Relaxed structures from a DFT study of a Ga dangling bond (backed by two As and one O) near the interface of Al2O3 on Ga-terminated GaAs(001)

They can include metastable forms and reference structures, such as a clean host or a free molecule. Learned potentials proposed many of the starting structures, and made any amorphous part.

A reaction's end (Al56As48Ga56H3O96, net moment 1 μB), relaxed in r2SCAN:
259
Lattice="11.3358 0 0 0 11.3358 0 -0.0466 0.1965 31.2178" pbc="T T T"
O 1.741 4.096 0.241
Ga 8.676 8.704 0.162
Ga 2.592 8.833 0.234
Ga 8.174 2.755 0.273
Ga 5.797 5.523 0.331
Ga 0.142 11.265 0.306
Ga 5.276 0.484 0.493
Ga 2.868 2.915 0.981
As 9.823 4.305 1.382
As 1.27 7.168 1.468
As 7.068 7.28 1.488
As 4.107 10.07 1.706
As 9.901 10.073 1.731
As 1.338 1.345 1.909
As 6.969 1.471 1.877
As 4.369 4.456 1.953
Ga 8.459 5.748 2.916
Ga 11.218 2.973 2.99
Ga 2.692 5.854 3.035
Ga 11.296 8.544 3.044
Ga 5.608 8.615 3.005
Ga 8.449 0.05 3.193
Ga 2.779 0.02 3.295
Ga 5.699 2.977 3.327
As 1.319 4.363 4.439
As 9.847 7.135 4.434
As 9.838 1.571 4.504
As 4.155 7.237 4.462
As 6.994 9.97 4.524
As 4.198 1.519 4.603
As 7.127 4.443 4.567
As 1.314 9.932 4.58
Ga 11.244 0.102 5.91
Ga 2.722 2.955 5.918
Ga 5.575 5.806 5.894
Ga 11.254 5.754 5.896
Ga 8.432 8.54 5.894
Ga 5.611 0.082 5.976
Ga 8.459 2.954 5.973
Ga 2.769 8.58 5.976
As 1.327 1.512 7.332
As 4.16 4.37 7.314
As 6.994 7.183 7.343
As 9.829 9.998 7.309
As 7.019 1.527 7.362
As 9.865 4.359 7.37
As 1.327 7.16 7.351
As 4.174 10.014 7.374
Ga 8.432 0.077 8.746
Ga 2.735 0.092 8.764
Ga 5.553 2.936 8.75
Ga 11.247 2.91 8.763
Ga 2.753 5.763 8.762
Ga 8.398 5.751 8.758
Ga 5.589 8.596 8.776
Ga 11.246 8.602 8.759
As 1.326 4.336 10.149
As 4.155 1.498 10.179
As 9.836 1.48 10.176
As 6.965 4.348 10.176
As 4.152 7.197 10.185
As 9.804 7.185 10.167
As 1.327 10.014 10.198
As 7.013 10.019 10.172
Ga 11.241 5.758 11.545
Ga 5.588 0.074 11.592
Ga 11.241 0.084 11.622
Ga 8.336 2.848 11.552
Ga 2.703 2.909 11.561
Ga 5.564 5.788 11.596
Ga 2.735 8.59 11.638
Ga 8.396 8.596 11.608
As 4.104 4.345 12.938
As 9.782 4.306 12.884
As 1.313 1.524 13.035
As 1.293 7.139 13.014
As 6.929 7.244 13.048
As 9.834 9.974 13.04
As 6.956 1.463 13.063
As 4.203 10.011 13.052
Ga 8.421 5.756 14.259
Ga 2.813 0.144 14.419
Ga 5.417 2.902 14.364
Ga 11.143 2.953 14.371
Ga 2.693 5.678 14.405
Ga 11.266 8.573 14.468
Ga 8.341 11.285 14.462
Ga 5.506 8.595 14.619
As 6.91 4.398 15.597
As 9.769 1.452 15.786
As 1.201 4.321 15.846
As 9.796 7.046 15.807
As 1.524 9.946 15.777
As 3.934 7.126 15.926
As 4.045 1.639 15.975
As 7.052 9.94 16.109
Ga 8.156 2.867 16.914
Ga 0.08 11.439 16.966
Ga 5.614 5.828 17.066
Ga 5.756 0.395 17.17
Ga 0.085 5.966 17.296
Ga 2.065 2.58 17.391
Ga 8.193 7.995 17.37
Ga 2.639 8.545 17.669
H 5.034 3.573 17.852
O 0.907 7.634 17.9
O 6.857 1.846 17.951
O 6.66 7.065 18.024
O 1.084 1.19 18.199
O 4.845 4.396 18.335
H 3.058 4.46 18.417
O 11.1 10.348 18.448
O 8.669 3.674 18.474
O 4.319 8.362 18.666
O 4.785 11.179 18.662
O 2.3 3.962 18.769
Al 11.114 8.65 18.81
O 11.125 5.167 18.95
O 9.454 7.959 18.872
O 2.29 9.968 19.203
Al 1.08 11.267 19.549
Al 7.579 2.404 19.551
Al 5.89 7.635 19.604
Al 10.01 3.86 19.672
Al 3.988 9.744 19.768
Al 5.251 0.76 20.046
Al 1.256 4.81 20.087
Al 4.771 4.114 20.218
O 6.958 0.729 20.318
O 9.183 2.27 20.295
O 0.314 3.205 20.347
O 6.588 3.78 20.307
O 5.056 6.112 20.317
O 1.906 6.593 20.277
O 7.446 6.929 20.448
O 6.126 9.299 20.465
O 4.439 2.253 20.601
Al 8.978 7.706 20.602
O 0.005 8.587 20.595
O 10.949 11.278 20.796
O 1.899 0.929 20.935
O 9.155 4.892 20.923
Al 7.404 5.246 20.917
Al 3.51 6.692 21.01
O 3.241 4.63 21.147
O 8.794 9.376 21.141
O 4.302 11.026 21.147
O 3.84 8.457 21.162
Al 7.381 10.501 21.221
Al 9.791 1.124 21.373
Al 0.625 7.094 21.44
Al 0.939 2.235 21.633
Al 10.458 9.803 21.613
O 0.411 5.298 21.708
Al 3.436 1.227 21.764
O 9.969 7.129 22.075
O 8.609 0.257 22.24
Al 5.049 9.298 22.227
Al 10.085 5.255 22.445
O 10.825 1.862 22.619
O 6.881 5.271 22.606
O 2.227 2.77 22.754
O 6.5 10.349 22.846
Al 3.045 4.506 22.943
O 3.56 6.532 22.878
O 1.099 7.715 23.032
O 6.06 7.896 23.024
O 6.729 2.129 23.267
Al 5.443 6.206 23.304
O 10.8 9.713 23.341
O 4.031 0.87 23.411
O 9.087 3.864 23.361
Al 7.293 3.808 23.543
O 4.701 4.386 23.547
O 3.76 9.417 23.592
Al 7.702 0.367 23.767
Al 2.704 7.919 23.782
Al 10.699 7.633 23.855
Al 9.906 2.454 24.02
O 10.708 5.837 24.062
Al 7.163 8.882 24.081
O 1.539 0.72 24.252
Al 5.372 1.625 24.256
Al 3.12 10.918 24.433
O 2.128 4.447 24.516
Al 0.426 10.701 24.486
Al 1.611 2.606 24.587
O 8.281 10.2 24.567
O 8.822 7.819 24.682
O 8.809 1.405 24.853
O 11.226 3.1 24.957
O 1.808 9.731 25.033
O 5.303 6.301 25.054
O 6.46 0.518 25.21
O 6.828 4.217 25.177
Al 5.017 4.467 25.363
Al 10.893 4.803 25.43
O 4.683 2.665 25.472
O 2.372 7.2 25.457
Al 9.521 9.402 25.508
O 11.068 8.2 25.581
O 6.137 8.969 25.613
O 10.639 10.806 25.827
O 4.03 11.418 25.911
Al 2.289 5.468 25.989
Al 1.385 8.484 26.228
O 9.411 5.135 26.345
Al 5.865 7.344 26.325
Al 7.826 1.165 26.43
O 2.066 2.322 26.361
Al 5.679 10.539 26.37
Al 8.975 7.113 26.504
Al 3.738 1.748 26.59
O 3.796 4.874 26.635
Al 7.615 4.578 26.729
O 0.68 5.235 26.727
O 7.351 6.514 26.799
O 7.951 2.795 27.05
O 8.898 8.925 27.093
O 4.637 7.244 27.578
Al 10.572 11.111 27.558
O 6.714 11.501 27.611
O 9.107 0.704 27.809
Al 0.894 2.322 27.756
O 6.083 4.535 27.823
O 2.119 9.027 27.76
O 4.85 9.853 27.839
O 0.736 0.576 28.012
O 10.7 3.178 27.985
O 9.963 6.929 27.993
Al 10.408 5.187 28.118
O 4.381 1.69 28.206
Al 4.543 5.547 28.261
Al 9.043 2.662 28.441
Al 3.775 8.546 28.394
O 11.034 9.717 28.508
O 8.657 4.527 28.768
Al 9.68 8.565 28.766
Al 4.85 11.324 28.773
Al 1.452 10.368 28.916
O 1.89 2.86 29.104
O 3.071 5.393 29.119
Al 7.713 11.466 29.226
Al 6.979 4.878 29.312
O 3.048 11.31 29.287
Al 3.163 1.74 29.524
O 0.125 5.367 29.578
O 5.715 6.064 29.735
O 8.444 9.852 29.708
Al 1.74 4.594 29.786
O 8.303 1.858 29.884
O 3.547 8.499 30.073
O 6.028 11.46 30.085
H 10.793 0.961 30.379
O 9.8 7.736 30.467
O 1.196 10.157 30.698
O 6.91 4.234 30.938
O 3.956 1.988 31.052
Ga 10.877 6.271 31.143

A reaction's end (Al56As48Ga56H3O96, net moment 1 μB), relaxed in r2SCAN:
259
Lattice="11.3358 0 0 0 11.3358 0 -0.0466 0.1965 31.2178" pbc="T T T"
Ga 8.677 8.709 0.167
Ga 2.59 8.83 0.233
Ga 8.178 2.754 0.264
O 1.732 4.081 0.267
Ga 5.808 5.511 0.33
Ga 0.147 11.261 0.317
Ga 5.284 0.477 0.493
Ga 2.877 2.907 0.992
As 9.838 4.293 1.378
As 1.284 7.153 1.468
As 7.086 7.265 1.489
As 4.127 10.051 1.701
As 9.917 10.058 1.742
As 1.359 1.327 1.919
As 6.99 1.456 1.872
As 4.389 4.441 1.956
Ga 8.483 5.732 2.911
Ga 11.24 2.961 2.984
Ga 2.714 5.839 3.033
Ga 11.319 8.527 3.045
Ga 5.631 8.599 3.001
Ga 8.471 0.038 3.195
Ga 5.726 2.959 3.322
Ga 2.808 11.334 3.292
As 1.354 4.336 4.44
As 9.878 7.11 4.434
As 9.873 1.551 4.503
As 4.189 7.214 4.459
As 7.026 9.945 4.525
As 4.235 1.491 4.598
As 7.163 4.419 4.561
As 1.35 9.907 4.578
Ga 11.286 0.081 5.902
Ga 2.769 2.925 5.914
Ga 11.295 5.733 5.892
Ga 5.618 5.783 5.884
Ga 8.472 8.515 5.893
Ga 5.652 0.059 5.973
Ga 8.502 2.936 5.968
Ga 2.81 8.557 5.971
As 1.382 1.476 7.33
As 4.22 4.334 7.303
As 1.378 7.13 7.345
As 7.043 7.146 7.343
As 9.883 9.968 7.301
As 7.072 1.499 7.354
As 9.916 4.331 7.366
As 4.222 9.983 7.37
Ga 5.623 2.909 8.745
Ga 2.812 5.723 8.739
Ga 8.492 11.386 8.73
Ga 2.794 0.056 8.768
Ga 11.318 2.89 8.752
Ga 8.46 5.722 8.761
Ga 5.645 8.568 8.767
Ga 11.304 8.574 8.751
As 1.398 4.309 10.143
As 9.922 1.442 10.15
As 4.222 1.47 10.164
As 7.047 4.303 10.186
As 4.216 7.144 10.159
As 9.874 7.155 10.162
As 1.393 9.965 10.205
As 7.084 9.983 10.151
Ga 8.481 2.83 11.546
Ga -0.013 5.739 11.542
Ga 2.782 2.88 11.551
Ga 5.638 5.761 11.586
Ga 2.805 8.516 11.627
Ga 8.469 8.569 11.595
Ga -0.015 11.397 11.624
Ga 5.662 11.377 11.559
As 4.176 4.322 12.923
As 9.915 4.277 12.9
As 7.094 1.41 12.995
As 1.401 1.501 13.031
As 1.365 7.088 13.047
As 7.018 7.21 13.027
As 4.291 9.935 12.981
As 9.919 9.938 13.029
Ga 5.629 2.93 14.245
Ga 8.519 5.727 14.236
Ga 2.895 11.386 14.331
Ga 11.292 2.951 14.428
Ga 2.796 5.641 14.455
Ga 0.013 8.565 14.494
Ga 8.459 11.265 14.461
Ga 5.576 8.55 14.588
As 7.024 4.396 15.575
As 4.424 1.404 15.656
As 9.86 1.456 15.77
As 9.864 7.017 15.804
As 1.59 9.977 15.798
As 4.003 7.15 15.905
As 1.352 4.264 15.969
As 7.149 9.877 16.077
Ga 8.237 2.846 16.904
Ga 0.142 0.141 16.997
Ga 5.678 5.814 17.015
H 3.421 2.071 17.101
Ga 5.915 0.317 17.22
Ga 0.162 5.954 17.307
Ga 8.247 7.964 17.351
Ga 2.638 8.593 17.695
Ga 2.101 2.717 17.85
H 3.879 4.561 17.827
O 7.004 1.758 17.899
O 0.92 7.653 17.907
O 6.677 7.117 17.964
O 4.798 4.504 18.132
O 1.023 1.234 18.295
O 8.682 3.7 18.449
O 11.106 10.34 18.427
O 4.304 8.431 18.634
O 4.786 11.233 18.624
Al 11.107 8.65 18.825
O 11.165 5.144 18.937
O 9.44 7.955 18.871
O 2.534 3.994 19.104
O 2.28 10.008 19.221
Al 7.511 2.457 19.528
Al 5.83 7.66 19.553
Al 1.031 11.269 19.601
Al 9.967 3.908 19.698
Al 3.982 9.768 19.798
Al 5.174 0.82 20.035
Al 4.431 4.119 19.983
O 6.425 3.815 20.142
Al 1.268 4.832 20.133
O 4.976 6.169 20.238
O 6.88 0.782 20.319
O 9.086 2.345 20.346
O 1.88 6.635 20.322
O 0.242 3.221 20.393
O 7.354 6.962 20.414
O 6.051 9.338 20.439
O 4.309 2.274 20.575
Al 8.897 7.701 20.601
O 11.303 8.621 20.609
Al 7.22 5.258 20.84
O 10.858 11.295 20.772
O 9.037 4.972 20.881
O 1.82 0.92 21.002
Al 3.486 6.699 21.065
O 8.716 9.389 21.102
O 4.253 11.071 21.137
O 3.802 8.483 21.177
Al 7.309 10.534 21.201
O 3.235 4.738 21.292
Al 9.724 1.162 21.365
Al 0.592 7.128 21.453
Al 10.368 9.825 21.607
Al 0.879 2.255 21.671
O 0.307 5.346 21.681
Al 3.38 1.245 21.775
O 9.886 7.18 22.088
O 8.554 0.262 22.223
Al 5.016 9.293 22.25
Al 9.985 5.302 22.416
O 10.766 1.849 22.64
O 6.78 5.268 22.562
O 2.169 2.799 22.787
O 6.455 10.363 22.842
Al 3.03 4.517 23.024
O 3.56 6.601 22.953
O 6.037 7.908 23.043
O 1.056 7.731 23.055
O 6.684 2.147 23.262
O 9.032 3.886 23.324
O 10.743 9.731 23.335
O 3.985 0.91 23.427
Al 5.399 6.222 23.351
Al 7.236 3.834 23.517
O 3.732 9.453 23.609
O 4.663 4.403 23.652
Al 7.653 0.383 23.755
Al 2.66 7.964 23.813
Al 10.647 7.654 23.851
Al 9.849 2.487 24.015
O 10.643 5.858 24.047
Al 7.136 8.894 24.091
O 1.499 0.734 24.273
Al 5.334 1.663 24.264
Al 3.081 10.946 24.442
Al 0.382 10.715 24.472
Al 1.558 2.617 24.604
O 2.059 4.473 24.554
O 8.243 10.225 24.569
O 8.778 7.844 24.695
O 8.763 1.424 24.845
O 11.175 3.118 24.959
O 1.763 9.733 25.02
O 5.321 6.316 25.106
O 6.418 0.534 25.206
O 6.839 4.239 25.173
Al 5.03 4.485 25.437
Al 10.884 4.832 25.411
O 4.697 2.678 25.531
O 2.337 7.223 25.488
Al 9.479 9.425 25.511
O 11.02 8.206 25.59
O 6.121 8.987 25.63
O 10.611 10.818 25.829
O 3.988 11.432 25.926
Al 2.263 5.494 26.014
Al 1.338 8.504 26.238
O 9.409 5.156 26.346
Al 7.793 1.183 26.421
O 2.04 2.339 26.372
Al 5.875 7.368 26.363
Al 5.647 10.559 26.363
Al 8.981 7.133 26.511
Al 3.713 1.761 26.607
Al 7.625 4.599 26.723
O 3.763 4.896 26.667
O 0.647 5.258 26.743
O 7.361 6.537 26.84
O 7.937 2.809 27.052
O 8.884 8.945 27.108
O 6.688 0.183 27.611
O 4.629 7.259 27.602
Al 10.552 11.118 27.559
O 9.083 0.707 27.809
Al 0.88 2.327 27.772
O 6.065 4.554 27.803
O 2.097 9.046 27.762
O 4.831 9.869 27.84
O 0.717 0.583 28.021
O 10.691 3.185 27.993
O 9.969 6.946 28.002
Al 10.422 5.201 28.104
O 4.363 1.703 28.222
Al 4.526 5.564 28.278
Al 9.032 2.676 28.437
Al 3.755 8.567 28.391
O 11.021 9.73 28.516
O 8.649 4.538 28.761
Al 9.672 8.575 28.771
Al 4.847 11.34 28.771
Al 1.437 10.38 28.921
O 1.876 2.858 29.125
O 3.075 5.385 29.169
Al 7.71 11.473 29.215
Al 6.971 4.882 29.296
O 3.037 11.313 29.298
Al 3.152 1.739 29.54
O 0.125 5.366 29.585
O 5.716 6.065 29.74
O 8.438 9.859 29.72
Al 1.733 4.588 29.811
O 8.303 1.864 29.882
O 3.536 8.496 30.07
O 6.027 11.465 30.084
H 10.789 0.968 30.404
O 9.802 7.742 30.475
O 1.19 10.151 30.705
O 6.912 4.229 30.925
O 3.96 1.981 31.063
Ga 10.874 6.275 31.14

A reaction's end (Al56As48Ga56H3O96, net moment 1 μB), relaxed in r2SCAN:
259
Lattice="11.3358 0 0 0 11.3358 0 -0.0466 0.1965 31.2178" pbc="T T T"
Ga 8.676 8.71 0.174
Ga 2.587 8.833 0.241
Ga 8.173 2.761 0.269
O 1.696 4.063 0.291
Ga 5.806 5.522 0.323
Ga 0.147 11.267 0.314
Ga 5.284 0.487 0.506
Ga 2.873 2.91 0.999
As 9.835 4.304 1.377
As 1.28 7.161 1.471
As 7.083 7.276 1.488
As 4.125 10.062 1.705
As 9.915 10.073 1.739
As 1.357 1.33 1.922
As 6.987 1.474 1.882
As 4.384 4.457 1.946
Ga 8.487 5.754 2.901
Ga 11.249 2.981 2.969
Ga 2.719 5.859 3.025
Ga 11.324 8.549 3.037
Ga 5.638 8.62 2.992
Ga 8.479 0.061 3.19
Ga 5.728 2.989 3.315
Ga 2.815 11.351 3.291
As 1.362 4.358 4.43
As 9.883 7.136 4.423
As 4.198 7.238 4.446
As 9.883 1.578 4.491
As 7.034 9.97 4.515
As 4.239 1.52 4.588
As 7.169 4.448 4.551
As 1.356 9.928 4.572
Ga 11.301 0.115 5.884
Ga 2.783 2.958 5.902
Ga 8.516 2.971 5.948
Ga 5.633 5.821 5.868
Ga 11.308 5.765 5.871
Ga 8.488 8.55 5.878
Ga 5.666 0.096 5.952
Ga 2.826 8.587 5.953
As 1.394 1.511 7.316
As 7.087 1.538 7.329
As 4.24 4.373 7.284
As 9.93 4.37 7.345
As 1.395 7.163 7.322
As 7.06 7.186 7.326
As 4.238 10.021 7.345
As 9.901 10.007 7.282
Ga 2.818 0.096 8.741
Ga 8.512 0.099 8.699
Ga -0.003 2.934 8.728
Ga 5.656 2.963 8.719
Ga 2.831 5.763 8.712
Ga 8.487 5.772 8.737
Ga -0.004 8.617 8.721
Ga 5.669 8.621 8.739
As 4.249 1.527 10.12
As 9.929 1.494 10.125
As 1.416 4.353 10.113
As 4.241 7.193 10.12
As 9.908 7.204 10.134
As 7.115 10.034 10.122
As 7.086 4.356 10.166
As 1.416 10.009 10.179
Ga 5.71 0.131 11.509
Ga 2.804 2.921 11.509
Ga 8.529 2.906 11.543
Ga 0.017 5.789 11.514
Ga 5.672 5.826 11.542
Ga -0.005 0.109 11.581
Ga 2.838 8.561 11.589
Ga 8.513 8.628 11.559
As 9.982 4.336 12.911
As 4.21 4.371 12.852
As 4.344 10.008 12.894
As 7.132 1.488 12.974
As 1.407 1.552 12.978
As 1.397 7.136 13.015
As 7.077 7.255 12.974
As 9.943 10.005 13.004
Ga 5.642 3.009 14.221
Ga 8.541 5.761 14.231
Ga 2.897 11.417 14.235
Ga 0.033 3.006 14.446
Ga 2.834 5.662 14.389
Ga 8.522 11.378 14.444
Ga 0.037 8.615 14.452
Ga 5.707 8.701 14.471
As 4.339 1.49 15.545
As 7.024 4.475 15.586
As 4.19 7.187 15.667
As 1.638 9.999 15.738
As 9.928 1.553 15.782
As 9.887 7.092 15.762
As 1.468 4.317 16.019
As 7.183 10.024 16.011
Ga 0.272 0.234 16.939
Ga 8.218 2.885 16.912
Ga 5.76 6.019 17.058
Ga 5.794 0.402 17.179
Ga 0.123 6.046 17.343
Ga 2.786 8.327 17.299
Ga 8.381 8.178 17.366
H 4.877 3.11 17.62
O 6.969 1.767 17.844
Ga 2.333 2.832 17.894
O 6.702 7.472 17.903
O 1.026 7.677 17.872
H 5.063 5.186 18.148
O 1.326 1.257 18.201
O 4.25 2.839 18.296
O 8.55 3.775 18.442
O 11.037 10.545 18.358
O 4.656 11.219 18.483
O 3.992 8.433 18.678
O 9.626 8.145 18.78
O 11.033 5.181 18.919
Al 0.106 8.879 18.885
O 2.402 3.897 19.39
Al 7.319 2.374 19.541
O 1.753 9.873 19.532
Al 6.058 7.758 19.619
Al 0.885 11.434 19.612
Al 9.769 3.886 19.717
Al 5.031 0.496 20.027
Al 4.286 3.599 20.043
Al 3.388 9.448 19.982
O 6.23 3.751 20.102
Al 1.031 4.795 20.098
O 6.746 0.662 20.293
O 8.921 2.27 20.279
O 0.037 3.156 20.34
O 7.585 6.97 20.274
O 5.244 6.355 20.357
O 1.892 6.452 20.436
Al 9.112 7.755 20.517
O 6.054 9.295 20.554
O 11.179 8.501 20.662
O 4.276 1.955 20.757
Al 6.991 5.336 20.773
O 10.759 11.304 20.77
O 8.879 4.876 20.926
O 1.698 0.97 21.016
Al 3.593 6.488 21.056
O 8.718 9.383 21.133
O 4.001 10.805 21.114
O 3.664 8.299 21.306
Al 7.297 10.498 21.252
Al 9.634 1.184 21.362
O 3.643 4.641 21.355
Al 0.57 7.028 21.518
Al 10.352 9.834 21.646
Al 0.794 2.336 21.677
O 0.187 5.248 21.681
Al 3.251 1.045 21.846
O 9.856 7.118 22.135
O 8.485 0.27 22.238
Al 4.971 9.223 22.239
Al 9.841 5.26 22.429
O 6.726 5.259 22.548
O 10.685 1.879 22.63
O 2.122 2.818 22.776
O 6.392 10.336 22.874
O 3.55 6.439 23.004
Al 3.129 4.45 23.051
O 1.033 7.662 23.094
O 5.988 7.868 23.081
O 6.642 2.103 23.287
O 8.947 3.861 23.371
Al 5.396 6.17 23.404
O 10.749 9.737 23.354
O 3.952 0.802 23.459
Al 7.141 3.814 23.514
O 3.683 9.371 23.645
Al 7.608 0.369 23.782
O 4.726 4.288 23.752
Al 2.667 7.844 23.788
Al 10.605 7.583 23.875
Al 9.793 2.48 24.041
O 10.604 5.796 24.059
Al 7.088 8.879 24.098
O 1.478 0.727 24.256
Al 5.288 1.625 24.281
Al 0.359 10.718 24.504
Al 3.057 10.865 24.504
Al 1.537 2.605 24.609
O 2.098 4.425 24.571
O 8.219 10.193 24.556
O 8.762 7.814 24.717
O 8.731 1.394 24.875
O 11.15 3.091 24.967
O 1.719 9.758 25.108
O 6.388 0.5 25.234
O 6.846 4.21 25.203
O 5.307 6.269 25.156
Al 10.868 4.799 25.429
Al 5.046 4.427 25.531
O 2.327 7.192 25.495
Al 9.456 9.404 25.511
O 4.695 2.614 25.592
O 10.999 8.169 25.604
O 6.105 8.958 25.658
O 10.569 10.806 25.844
Al 2.262 5.459 26.019
O 3.963 11.379 25.972
Al 1.324 8.468 26.25
Al 7.763 1.17 26.443
O 2.017 2.3 26.385
O 9.407 5.134 26.379
Al 5.866 7.34 26.393
Al 5.634 10.528 26.393
Al 8.976 7.12 26.527
Al 3.681 1.708 26.639
Al 7.634 4.581 26.737
O 3.741 4.859 26.719
O 0.644 5.227 26.75
O 7.36 6.518 26.871
O 7.926 2.79 27.084
O 8.872 8.932 27.12
O 4.608 7.234 27.623
Al 10.53 11.097 27.572
O 6.671 11.502 27.638
O 9.066 0.69 27.842
Al 0.866 2.304 27.787
O 6.051 4.535 27.807
O 2.083 9.003 27.79
O 4.831 9.84 27.879
O 0.7 0.558 28.035
O 10.682 3.167 28.013
O 9.963 6.932 28.02
Al 10.414 5.185 28.115
O 4.347 1.676 28.249
Al 4.511 5.544 28.305
Al 3.744 8.543 28.416
Al 9.027 2.656 28.458
O 11.008 9.711 28.53
O 8.646 4.522 28.783
Al 9.661 8.56 28.779
Al 4.842 11.319 28.796
Al 1.421 10.355 28.926
O 1.86 2.835 29.144
O 3.096 5.348 29.245
Al 7.704 11.463 29.232
Al 6.968 4.874 29.296
O 3.024 11.287 29.32
Al 3.136 1.715 29.561
O 0.126 5.358 29.592
O 5.728 6.072 29.737
O 8.43 9.848 29.733
Al 1.723 4.564 29.833
O 8.3 1.855 29.91
O 3.542 8.471 30.1
O 6.023 11.458 30.108
H 10.797 0.983 30.405
O 9.798 7.737 30.488
O 1.176 10.139 30.715
O 6.901 4.229 30.931
O 3.951 1.977 31.078
Ga 10.874 6.275 31.139
